Relaxed surfaces of GdCrSc22Te12S24 (Pmm2)

Miller indices refer to the conventional cell with roughly a = 11.7 Å, b = 10.2 Å, c = 12.5 Å. A slab's termination, or an adsorbate's site, needn't be the most stable one. Unless it was free, the lattice is the bulk crystal's, which may come from another functional.

A (021) slab (3 Cr, 3 Gd, 72 S, 66 Sc and 36 Te atoms, net moment 12 μB), relaxed in r2SCAN+rVV10 with the first 60 atoms held:
180
Lattice="11.6912 0 0 0 27.061 0 0 0 27.8097" pbc="T T F"
S 0 1.326 12.415
S 3.901 1.324 12.423
S 7.79 1.324 12.423
S 2.038 8.034 12.398
S 9.653 8.034 12.398
S 5.846 8.063 12.41
S 0 14.852 12.425
S 3.901 14.856 12.419
S 7.79 14.856 12.419
S 1.859 21.65 12.433
S 5.846 21.639 12.428
S 9.832 21.65 12.433
Sc 3.925 9.639 13.048
Sc 7.766 9.639 13.048
Sc 1.948 16.409 13.044
Sc 5.846 16.421 13.031
Sc 9.743 16.409 13.044
Cr 0 23.112 13.025
Sc 3.869 23.169 13.048
Sc 7.822 23.169 13.048
Sc 1.948 2.874 13.055
Sc 5.846 2.874 13.072
Sc 9.743 2.874 13.055
Gd 0 9.713 13.078
Te 3.897 18.449 13.712
Te 7.794 18.449 13.712
Te 0 4.869 13.825
Te 1.866 25.076 13.821
Te 5.846 25.138 13.846
Te 9.825 25.076 13.821
Te 5.846 11.649 13.863
Te 2.039 11.715 13.889
Te 9.652 11.715 13.889
Te 0 18.377 13.879
Te 3.897 4.804 13.995
Te 7.794 4.804 13.995
Sc 3.881 0.029 14.636
Sc 7.81 0.029 14.636
Sc 0 0.057 14.648
Sc 1.952 20.374 14.64
Sc 5.846 20.381 14.646
Sc 9.739 20.374 14.64
Sc 1.952 6.832 14.669
Sc 5.846 6.842 14.669
Sc 9.739 6.832 14.669
Sc 0 13.639 14.669
Sc 3.928 13.68 14.685
Sc 7.763 13.68 14.685
S 0 21.978 15.159
S 1.949 1.597 15.271
S 5.846 1.57 15.26
S 9.742 1.597 15.271
S 3.897 8.398 15.29
S 7.794 8.398 15.29
S 1.953 15.206 15.303
S 9.738 15.206 15.303
S 5.846 15.256 15.324
S 3.897 21.931 15.284
S 7.794 21.931 15.284
S 0 8.346 15.411
S 0 3.451 7.74
S 5.846 10.204 7.71
S 0 16.929 7.727
S 3.882 16.921 7.72
S 7.809 16.921 7.72
S 2.091 23.629 7.716
S 9.6 23.629 7.716
S 3.913 3.463 7.75
S 7.778 3.463 7.75
S 1.829 10.27 7.767
S 9.862 10.27 7.767
S 5.846 23.698 7.753
Gd 0 25.101 8.418
Sc 1.952 4.801 8.512
Sc 5.846 4.829 8.518
Sc 9.739 4.801 8.512
Sc 3.876 11.534 8.484
Sc 7.815 11.534 8.484
Sc 1.943 18.287 8.495
Sc 5.846 18.262 8.487
Sc 9.748 18.287 8.495
Sc 3.929 25.07 8.53
Sc 7.762 25.07 8.53
Cr 0 11.583 8.568
Te 3.887 6.973 8.801
Te 7.804 6.973 8.801
Te 0 20.444 8.831
Te 2.022 0.226 8.908
Te 9.669 0.226 8.908
Te 1.883 13.592 8.941
Te 9.808 13.592 8.941
Te 5.846 13.661 8.884
Te 5.846 0.154 8.994
Te 0 6.898 8.997
Te 3.909 20.354 9.082
Te 7.782 20.354 9.082
Sc 0 2.082 9.89
Sc 3.92 2.124 9.915
Sc 7.771 2.124 9.915
Sc 5.846 8.837 9.867
Sc 1.946 8.853 9.865
Sc 9.745 8.853 9.865
Sc 3.885 15.548 9.873
Sc 7.806 15.548 9.873
Sc 0 15.582 9.888
Sc 1.954 22.326 9.902
Sc 5.846 22.347 9.913
Sc 9.737 22.326 9.902
S 0 10.423 10.527
S 1.949 3.631 10.65
S 9.742 3.631 10.65
S 3.906 10.373 10.625
S 7.786 10.373 10.625
S 1.95 17.101 10.621
S 5.846 17.066 10.601
S 9.742 17.101 10.621
S 3.893 23.884 10.65
S 7.798 23.884 10.65
S 5.846 3.681 10.676
S 0 23.834 10.715
S 1.857 6.143 17.085
S 5.846 6.14 17.082
S 9.835 6.143 17.085
S 0 12.887 17.065
S 3.909 12.887 17.072
S 7.782 12.887 17.072
S 2.024 19.631 17.058
S 5.846 19.639 17.063
S 9.668 19.631 17.058
S 0 26.401 17.084
S 3.888 26.421 17.072
S 7.803 26.421 17.072
Sc 1.942 0.904 17.81
Sc 5.846 0.918 17.793
Sc 9.75 0.904 17.81
Cr 0 7.576 17.777
Sc 3.869 7.65 17.812
Sc 7.823 7.65 17.812
Sc 1.952 14.405 17.827
Sc 9.739 14.405 17.827
Sc 3.921 21.192 17.83
Sc 7.771 21.192 17.83
Sc 5.846 14.408 17.854
Gd 0 21.32 17.851
Te 3.888 2.874 18.646
Te 7.803 2.874 18.646
Te 5.846 23.205 18.605
Te 1.853 9.511 18.656
Te 9.838 9.511 18.656
Te 0 16.337 18.713
Te 0 2.822 18.836
Te 5.846 9.524 18.834
Te 3.898 16.291 18.891
Te 7.793 16.291 18.891
Te 2.046 23.137 19.075
Te 9.645 23.137 19.075
Sc 1.918 4.979 19.208
Sc 5.846 4.957 19.201
Sc 9.773 4.979 19.208
Sc 3.889 11.642 19.165
Sc 7.802 11.642 19.165
Sc 0 11.674 19.181
Sc 1.967 18.444 19.2
Sc 9.724 18.444 19.2
Sc 5.846 18.451 19.197
Sc 0 25.274 19.248
Sc 3.914 25.313 19.239
Sc 7.777 25.313 19.239
S 0 6.417 19.911
S 3.886 6.297 19.974
S 7.805 6.297 19.974
S 1.961 12.995 19.963
S 5.846 12.979 19.957
S 9.73 12.995 19.963
S 0 19.704 20.048
S 3.914 19.813 19.971
S 7.777 19.813 19.971
S 1.943 26.654 19.984
S 5.846 26.677 19.998
S 9.748 26.654 19.984

A (010) slab (2 Cr, 2 Gd, 48 S, 44 Sc and 24 Te atoms, net moment 8 μB), relaxed in r2SCAN+rVV10 with the first 60 atoms held:
120
Lattice="11.6912 0 0 0 12.5407 0 0 0 33.189" pbc="T T F"
Te 3.897 6.274 12.646
Te 7.794 6.274 12.646
S 0 10.088 12.663
S 0 2.457 12.805
S 3.901 2.458 12.797
S 7.79 2.458 12.797
Sc 1.948 4.133 12.793
Sc 5.846 4.138 12.777
Sc 9.743 4.133 12.793
Te 0 6.27 12.829
Sc 1.952 8.407 12.784
Sc 5.846 8.416 12.787
Sc 9.739 8.407 12.784
S 3.897 10.091 12.796
S 7.794 10.091 12.796
Te 5.846 0.028 15.339
Te 2.039 0.099 15.339
Te 9.652 0.099 15.339
Sc 0 2.175 15.339
Sc 3.928 2.219 15.339
Sc 7.763 2.219 15.339
S 1.953 3.865 15.339
S 5.846 3.919 15.339
S 9.738 3.865 15.339
S 2.038 8.669 15.339
S 5.846 8.699 15.339
S 9.653 8.669 15.339
Sc 3.925 10.4 15.339
Sc 7.766 10.4 15.339
Gd 0 10.48 15.339
Te 0 6.27 17.85
S 0 2.457 17.874
S 3.901 2.458 17.882
S 7.79 2.458 17.882
Sc 1.948 4.133 17.885
Sc 5.846 4.138 17.901
Sc 9.743 4.133 17.885
Sc 1.952 8.407 17.895
Sc 5.846 8.416 17.891
Sc 9.739 8.407 17.895
S 3.897 10.091 17.882
S 7.794 10.091 17.882
Te 3.897 6.274 18.032
Te 7.794 6.274 18.032
S 0 10.088 18.015
Sc 0 2.119 20.419
Sc 3.881 2.089 20.419
Sc 7.81 2.089 20.419
S 1.949 3.78 20.419
S 5.846 3.751 20.419
S 9.742 3.78 20.419
S 5.846 8.748 20.419
S 1.859 8.76 20.419
S 9.832 8.76 20.419
Cr 0 10.338 20.419
Sc 3.869 10.4 20.419
Sc 7.822 10.4 20.419
Te 1.866 12.457 20.419
Te 5.846 12.524 20.419
Te 9.825 12.457 20.419
Te 0 6.295 7.167
Te 3.894 6.277 7.252
Te 7.797 6.277 7.252
S 0 2.605 7.67
S 3.888 2.579 7.678
S 7.804 2.579 7.678
S 3.887 9.955 7.684
S 7.805 9.955 7.684
S 0 10.037 7.781
Sc 1.95 4.145 7.853
Sc 5.846 4.127 7.854
Sc 9.741 4.145 7.853
Sc 1.919 8.433 7.858
Sc 5.846 8.412 7.859
Sc 9.773 8.433 7.858
Sc 0 2.129 10.178
Sc 3.878 2.102 10.178
Sc 7.813 2.102 10.178
Cr 0 10.312 10.187
Sc 3.867 10.392 10.186
Sc 7.824 10.392 10.186
S 1.949 3.834 10.275
S 5.846 3.802 10.268
S 9.743 3.834 10.275
S 1.851 8.709 10.272
S 5.846 8.695 10.273
S 9.84 8.709 10.272
Te 1.863 12.453 10.251
Te 5.846 12.524 10.263
Te 9.828 12.453 10.251
Te 3.9 6.268 22.84
Te 7.791 6.268 22.84
S 0 10.136 22.835
S 3.89 2.395 22.943
S 7.801 2.395 22.943
S 3.899 10.15 22.926
S 7.793 10.15 22.926
S 0 2.388 22.957
Sc 1.943 4.12 23.022
Sc 5.846 4.121 23.006
Sc 9.749 4.12 23.022
Te 0 6.271 22.969
Sc 1.957 8.417 23.01
Sc 5.846 8.424 23.015
Sc 9.734 8.417 23.01
Sc 3.923 10.433 25.348
Sc 7.768 10.433 25.348
Sc 0 2.165 25.391
Sc 3.907 2.198 25.374
Sc 7.784 2.198 25.374
Gd 0 10.468 25.44
S 1.94 3.729 25.528
S 9.751 3.729 25.528
S 5.846 3.756 25.525
S 2.069 8.803 25.518
S 9.622 8.803 25.518
S 5.846 8.868 25.52
Te 5.846 0.042 25.958
Te 2.033 0.104 26.167
Te 9.658 0.104 26.167

A (101) slab (2 Cr, 2 Gd, 48 S, 44 Sc and 24 Te atoms, net moment 8 μB), relaxed in r2SCAN+rVV10 with the first 40 atoms held:
120
Lattice="10.1598 0 0 0 17.145 0 0 0 30.1693" pbc="T T F"
S 0 5.014 13.445
S 5.08 5.079 13.39
S 2.543 13.622 13.419
S 7.617 13.622 13.419
Te 5.08 10.507 13.546
Sc 2.546 4.822 13.631
Sc 7.614 4.822 13.631
Sc 0 13.415 13.649
Sc 5.08 13.377 13.608
Te 2.693 1.926 13.666
Te 7.467 1.926 13.666
Sc 0 7.582 13.721
Sc 5.08 7.623 13.683
Sc 2.552 16.176 13.701
Sc 7.608 16.176 13.701
Te 0 10.49 13.797
S 2.534 7.376 13.913
S 7.626 7.376 13.913
S 5.08 15.933 13.928
S 0 15.969 13.894
S 5.08 7.737 16.241
S 0 7.678 16.302
S 2.543 16.279 16.268
S 7.617 16.279 16.268
Sc 2.556 1.693 16.543
Sc 7.604 1.693 16.543
Te 2.511 4.587 16.514
Te 7.649 4.587 16.514
Sc 2.546 7.479 16.481
Sc 7.614 7.479 16.481
Sc 5.08 10.292 16.501
Te 0 13.138 16.533
Te 5.08 13.171 16.502
Sc 0 16.035 16.459
Sc 5.08 16.073 16.5
Sc 0 10.228 16.624
S 0 1.442 16.658
S 2.542 10.035 16.768
S 7.617 10.035 16.768
S 5.08 1.498 16.852
S 2.558 8.434 7.488
S 7.602 8.434 7.488
S 0 16.985 7.525
S 5.08 17.025 7.464
Te 0 5.108 7.888
Te 5.08 5.166 7.88
Te 2.518 13.717 7.878
Te 7.642 13.717 7.878
Sc 0 7.993 8.015
Sc 2.551 16.595 8.042
Sc 7.609 16.595 8.042
Sc 5.08 2.282 8.148
Sc 5.08 8.052 8.056
S 0 10.576 8.13
S 2.54 2.043 8.238
S 7.62 2.043 8.238
Sc 0 2.235 8.187
Sc 2.56 10.837 8.157
Sc 7.6 10.837 8.157
S 5.08 10.658 8.304
S 5.08 2.419 10.628
S 2.679 10.941 10.647
S 7.481 10.941 10.647
S 0 2.295 10.68
Sc 2.556 2.177 10.812
Sc 7.604 2.177 10.812
Sc 0 4.878 10.8
Sc 5.08 5.01 10.757
Te 0 7.712 10.811
Te 5.08 7.968 10.829
Cr 5.08 10.796 10.761
Sc 2.555 13.539 10.773
Sc 7.605 13.539 10.773
Te 2.707 16.416 10.822
Te 7.453 16.416 10.822
Gd 0 10.698 10.857
S 5.08 13.2 11.03
S 2.541 4.711 11.069
S 7.619 4.711 11.069
S 0 13.394 11.097
S 2.668 1.795 19.113
S 7.492 1.795 19.113
S 5.08 10.42 19.067
S 0 10.297 19.174
Cr 5.08 1.623 19.324
Sc 5.08 12.958 19.345
Sc 2.549 4.337 19.366
Sc 7.611 4.337 19.366
Te 2.733 7.237 19.36
Te 7.427 7.237 19.36
Sc 2.563 10.119 19.409
Sc 7.597 10.119 19.409
Sc 0 12.827 19.4
Te 0 15.679 19.369
Te 5.08 15.943 19.364
Gd 0 1.495 19.476
S 5.08 4.06 19.479
S 2.54 12.71 19.533
S 7.62 12.71 19.533
S 0 4.244 19.569
S 2.544 4.46 21.943
S 7.616 4.46 21.943
S 5.08 13.044 21.913
Sc 5.08 4.22 21.968
Sc 2.543 12.811 22.019
Sc 7.617 12.811 22.019
S 0 13.013 21.978
Te 5.08 1.365 22.111
Sc 0 4.267 22.059
Sc 2.558 7.05 22.14
Sc 7.601 7.05 22.14
Sc 5.08 15.62 22.13
Sc 0 15.617 22.181
Te 2.586 9.933 22.304
Te 7.574 9.933 22.304
Te 0 1.358 22.511
S 5.08 6.616 22.704
S 0 6.667 22.678
S 2.544 15.206 22.704
S 7.616 15.206 22.704

A (011) slab (2 Cr, 2 Gd, 48 S, 44 Sc and 24 Te atoms, net moment 8.5 μB), relaxed in r2SCAN+rVV10 with the first 63 atoms held:
120
Lattice="11.6912 0 0 0 16.1397 0 0 0 32.0291" pbc="T T F"
Te 5.846 6.417 12.086
Te 2.039 6.473 12.131
Te 9.652 6.473 12.131
S 3.897 2.891 12.503
S 7.794 2.891 12.503
S 0 2.806 12.604
Sc 1.948 11.209 12.692
Sc 5.846 11.224 12.683
Sc 9.743 11.209 12.692
Sc 0 8.086 13.438
Sc 3.928 8.12 13.465
Sc 7.763 8.12 13.465
S 1.859 0.26 13.636
S 5.846 0.251 13.628
S 9.832 0.26 13.636
Te 3.897 12.966 13.925
Te 7.794 12.966 13.925
Te 0 12.848 14.065
S 1.953 9.399 14.502
S 5.846 9.441 14.536
S 9.738 9.399 14.502
Cr 0 1.486 14.629
Sc 3.869 1.534 14.668
Sc 7.822 1.534 14.668
Sc 1.952 14.536 15.375
Sc 5.846 14.541 15.383
Sc 9.739 14.536 15.375
S 0 6.709 15.584
S 3.901 6.705 15.592
S 7.79 6.705 15.592
Te 1.866 3.133 15.963
Te 9.825 3.133 15.963
Te 5.846 3.185 16.005
S 0 15.919 16.34
S 3.897 15.837 16.445
S 7.794 15.837 16.445
Sc 1.948 8.004 16.648
Sc 9.743 8.004 16.648
Sc 5.846 7.998 16.664
Sc 0 4.844 17.349
Sc 3.881 4.821 17.33
Sc 7.81 4.821 17.33
S 2.038 13.131 17.525
S 9.653 13.131 17.525
S 5.846 13.155 17.544
Te 0 9.687 17.966
Te 3.897 9.575 18.11
Te 7.794 9.575 18.11
S 1.949 6.135 18.395
S 5.846 6.112 18.377
S 9.742 6.135 18.395
Sc 3.925 14.476 18.615
Sc 7.766 14.476 18.615
Gd 0 14.538 18.665
Sc 1.952 11.319 19.346
Sc 5.846 11.328 19.349
Sc 9.739 11.319 19.346
S 0 3.504 19.54
S 3.901 3.511 19.535
S 7.79 3.511 19.535
Te 5.846 0.022 19.98
Te 2.039 0.077 20.025
Te 9.652 0.077 20.025
S 3.901 13.244 7.694
S 7.79 13.244 7.694
S 0 13.096 7.772
Te 5.846 9.731 8.198
Sc 1.98 14.344 8.81
Sc 9.711 14.344 8.81
Sc 5.846 14.399 8.776
Sc 4.117 11.431 9.478
Sc 7.575 11.431 9.478
Te 0 0.137 9.741
S 2.067 3.506 9.658
S 5.846 3.545 9.686
S 9.624 3.506 9.658
Sc 0 11.701 9.781
Te 3.899 0.054 9.915
Te 7.792 0.054 9.915
S 2.059 12.687 10.612
S 9.632 12.687 10.612
S 5.846 12.787 10.646
Sc 3.934 4.638 10.826
Sc 7.757 4.638 10.826
Gd 0 4.706 10.797
Sc 1.95 1.626 11.396
Sc 5.846 1.644 11.402
Sc 9.741 1.626 11.396
S 0 9.911 11.506
S 3.891 9.953 11.594
S 7.8 9.953 11.594
S 3.877 12.628 20.404
S 7.814 12.628 20.404
S 0 12.526 20.459
Sc 1.955 4.767 20.69
Sc 5.846 4.79 20.677
Sc 9.736 4.767 20.69
Sc 0 1.778 21.254
Sc 3.922 1.817 21.277
Sc 7.769 1.817 21.277
S 1.798 9.836 21.38
S 9.893 9.836 21.38
S 5.846 10.203 21.613
Te 3.903 6.456 21.988
Te 7.788 6.456 21.988
Te 0 6.222 22.275
S 1.949 2.862 22.378
S 5.846 2.905 22.405
S 9.742 2.862 22.378
Sc 3.58 11.131 22.53
Sc 8.111 11.131 22.53
Cr 0 11.153 22.566
Sc 1.884 8.226 23.207
Sc 9.808 8.226 23.207
Sc 5.846 8.339 23.162
Te 1.803 12.798 23.782
Te 9.888 12.798 23.782
S 3.846 9.316 24.289
S 7.846 9.316 24.289
S 0 9.402 24.291
